Relaxed structures: F-43m GaP(100) on F-43m ZnS(100)

2 cells of GaP(100) on 2 of ZnS(100), with [001] along [001]; the film is strained by −1.2% and −1.2% in the plane and +1.1% along its normal. The learned potential PET-MAD placed the film on the substrate, for up to three pairs of terminations. DFT then relaxed up to 6 Å on each side of the interface, with the rest of the substrate held and the rest of the film rigid, and the same atoms of each slab alone.

The interface (14 Ga, 14 P, 14 S and 14 Zn atoms), relaxed in r2SCAN+rVV10:
56
Lattice="3.7975 3.7975 0 -3.7975 3.7975 0 0 0 51.84" pbc="T T F"
S -0.004 1.899 6.683
Zn -0.004 0.452 8.292
Zn -0.002 3.349 8.29
S -1.901 3.801 9.554
S 1.893 3.801 9.556
Zn -1.876 5.699 10.908
Zn 1.87 5.699 10.91
S -0.003 1.899 12.236
S -0.003 5.697 12.265
Zn 0 0 13.591
Zn 0 3.797 13.591
S -1.899 3.798 14.934
S 1.899 3.797 14.934
Zn -1.899 1.899 16.276
Zn 1.899 1.899 16.276
S 0 1.899 17.619
S 0 5.696 17.619
Zn 0 0 18.961
Zn 0 3.797 18.961
S -1.898 3.796 20.306
S 1.899 3.796 20.297
Zn 1.9 1.903 21.64
Zn 1.9 5.689 21.64
S 0.002 1.896 22.983
S 0.001 5.694 22.983
Zn 0.037 3.795 24.331
Zn 3.764 3.795 24.331
S -1.897 3.794 25.727
P 1.901 3.794 25.677
Ga 1.902 1.95 27.072
Ga 1.902 5.636 27.072
P 0.003 1.893 28.439
P 0.003 5.691 28.44
Ga 0.008 3.792 29.812
Ga -0.001 7.589 29.812
P -1.895 3.79 31.182
P 1.903 3.79 31.189
Ga -1.894 5.689 32.559
Ga 1.903 5.689 32.559
P 0.004 1.891 33.932
P 0.004 5.689 33.932
Ga 0.004 3.79 35.306
Ga 0.004 7.588 35.306
P -1.895 3.79 36.679
P 1.903 3.79 36.679
Ga -1.894 5.689 38.052
Ga 1.903 5.689 38.052
P 0.004 1.889 39.433
P 0.004 5.689 39.404
Ga 0.007 3.815 40.787
Ga 0.008 7.561 40.794
P -1.888 3.784 42.184
P 1.902 3.787 42.181
Ga -1.444 1.888 43.489
Ga 1.458 1.889 43.483
P 0.011 1.852 45.182

The strained slab of F-43m GaP(100) alone (14 Ga and 14 P atoms), relaxed in r2SCAN+rVV10:
28
Lattice="3.7975 3.7975 0 -3.7975 3.7975 0 0 0 33.6" pbc="T T F"
P 1.821 3.788 6.916
Ga 1.909 2.356 8.61
Ga 1.909 5.219 8.611
P 0.011 1.879 9.918
P 0.01 5.694 9.918
Ga -3.776 3.787 11.318
Ga -0.013 3.787 11.302
P -1.89 3.786 12.69
P 1.901 3.786 12.675
Ga -1.892 5.684 14.053
Ga 1.905 5.684 14.053
P 0.007 1.887 15.427
P 0.007 5.684 15.427
Ga 0.007 3.785 16.8
Ga 0.007 7.583 16.8
P -1.892 3.785 18.174
P 1.905 3.785 18.174
Ga -1.892 5.684 19.547
Ga 1.905 5.684 19.547
P 0.007 1.884 20.928
P 0.006 5.684 20.899
Ga 0.01 3.81 22.281
Ga 0.011 7.556 22.288
P -1.885 3.779 23.678
P 1.905 3.783 23.676
Ga -1.442 1.883 24.984
Ga 1.46 1.884 24.977
P 0.013 1.847 26.677

The interface (14 Ga, 14 P, 14 S and 14 Zn atoms), relaxed in r2SCAN+rVV10:
56
Lattice="3.7975 3.7975 0 -3.7975 3.7975 0 0 0 50.4" pbc="T T F"
Zn 1.893 1.901 7.318
S -0.215 1.901 7.519
S 0.205 5.699 7.515
Zn -0.002 0.001 8.905
Zn -0.002 3.801 8.905
S -1.901 3.815 10.257
S 1.896 3.783 10.256
Zn -1.898 1.899 11.596
Zn 1.899 1.901 11.617
S 0 1.899 12.939
S 0 5.696 12.939
Zn 0 0 14.282
Zn 0 3.797 14.282
S -1.899 3.798 15.624
S 1.899 3.797 15.624
Zn -1.899 1.899 16.967
Zn 1.899 1.899 16.967
S 0 1.899 18.31
S 0 5.696 18.31
Zn 0.002 3.797 19.643
Zn -3.796 3.797 19.656
S -1.887 3.796 20.988
S 1.891 3.796 20.988
Zn -1.895 1.897 22.33
Zn -1.895 5.695 22.33
S 0.004 1.861 23.665
S 0.004 5.729 23.665
Ga -3.793 3.795 25.123
Zn 0.005 3.795 25.061
P -1.873 3.794 26.377
P 1.883 3.794 26.377
Ga -1.893 1.895 27.751
Ga -1.893 5.693 27.751
P 0.005 1.9 29.123
P 0.006 5.685 29.123
Ga -3.792 3.792 30.492
Ga 0.005 3.792 30.5
P -1.893 3.792 31.87
P 1.904 3.792 31.87
Ga -1.893 1.893 33.243
Ga -1.893 5.691 33.243
P 0.005 1.893 34.617
P 0.006 5.691 34.617
Ga -3.792 3.792 35.99
Ga 0.006 3.792 35.99
P -1.893 3.792 37.363
P 1.904 3.792 37.363
Ga -1.889 1.894 38.743
Ga -1.89 5.691 38.73
P 0.017 1.887 40.1
P 0.002 5.687 40.099
Ga -3.785 3.786 41.498
Ga 0.011 3.787 41.494
P -1.884 3.517 42.954
P 1.909 4.059 42.957
Ga -1.892 5.688 43.105

The strained slab of F-43m GaP(100) alone (14 Ga and 14 P atoms), relaxed in r2SCAN+rVV10:
28
Lattice="3.7975 3.7975 0 -3.7975 3.7975 0 0 0 30.24" pbc="T T F"
Ga 0.008 7.582 6.575
P -1.62 3.786 6.775
P 1.636 3.786 6.776
Ga -1.891 5.684 8.24
Ga 1.906 5.685 8.24
P 0.007 1.884 9.63
P 0.008 5.687 9.631
Ga 0.007 3.785 11
Ga 0.007 7.583 11.005
P -1.892 3.784 12.374
P 1.905 3.784 12.374
Ga -1.892 5.683 13.748
Ga 1.905 5.683 13.748
P 0.007 1.885 15.121
P 0.007 5.683 15.121
Ga 0.007 3.784 16.494
Ga 0.007 7.581 16.494
P -1.892 3.784 17.868
P 1.905 3.784 17.868
Ga -1.888 5.683 19.234
Ga 1.91 5.684 19.248
P 0.018 1.879 20.605
P 0.003 5.679 20.604
Ga 0.013 3.779 21.998
Ga 0.014 7.575 22.003
P -1.883 3.509 23.458
P 1.911 4.051 23.461
Ga -1.89 5.68 23.61
